Relaxed crystal structures

Sr2GaNbO6 (I4/m), relaxed in HSE06:
{"group": "I4/m", "cell": {"a": 5.552, "c": 7.913}, "sites": [["Sr", "4d", 0, 0.5, 0.25], ["Ga", "2a", 0, 0, 0], ["Nb", "2b", 0, 0, 0.5], ["O", "4e", 0, 0, 0.2509], ["O", "8h", 0.2227, 0.2787, 0]]}

ZnGa2GeO6 (R3), relaxed in HSE06:
{"group": "R3", "cell": {"a": 4.985, "c": 13.453}, "sites": [["Ge", "3a", 0, 0, 0.149], ["Zn", "3a", 0, 0, 0.3664], ["Ga", "3a", 0, 0, 0.6397], ["Ga", "3a", 0, 0, 0.8496], ["O", "9b", 0.3001, -0.0078, 0.2402], ["O", "9b", 0.6806, 0.9635, 0.7475]]}

Zn2GaSbO6 (R3), relaxed in HSE06:
{"group": "R3", "cell": {"a": 5.15, "c": 13.618}, "sites": [["Sb", "3a", 0, 0, 0.994], ["Ga", "3a", 0, 0, 0.4976], ["Zn", "3a", 0, 0, 0.2773], ["Zn", "3a", 0, 0, 0.7758], ["O", "9b", 0.0447, 0.3486, 0.0671], ["O", "9b", 0.6483, 0.9547, 0.5674]]}

YGaO3 (P63/mmc), relaxed in HSE06:
{"group": "P6_3/mmc", "cell": {"a": 3.513, "c": 11.526}, "sites": [["Y", "2a", 0, 0, 0], ["Ga", "2c", "1/3", "2/3", 0.25], ["O", "2b", 0, 0, 0.25], ["O", "4f", "1/3", "2/3", 0.087]]}
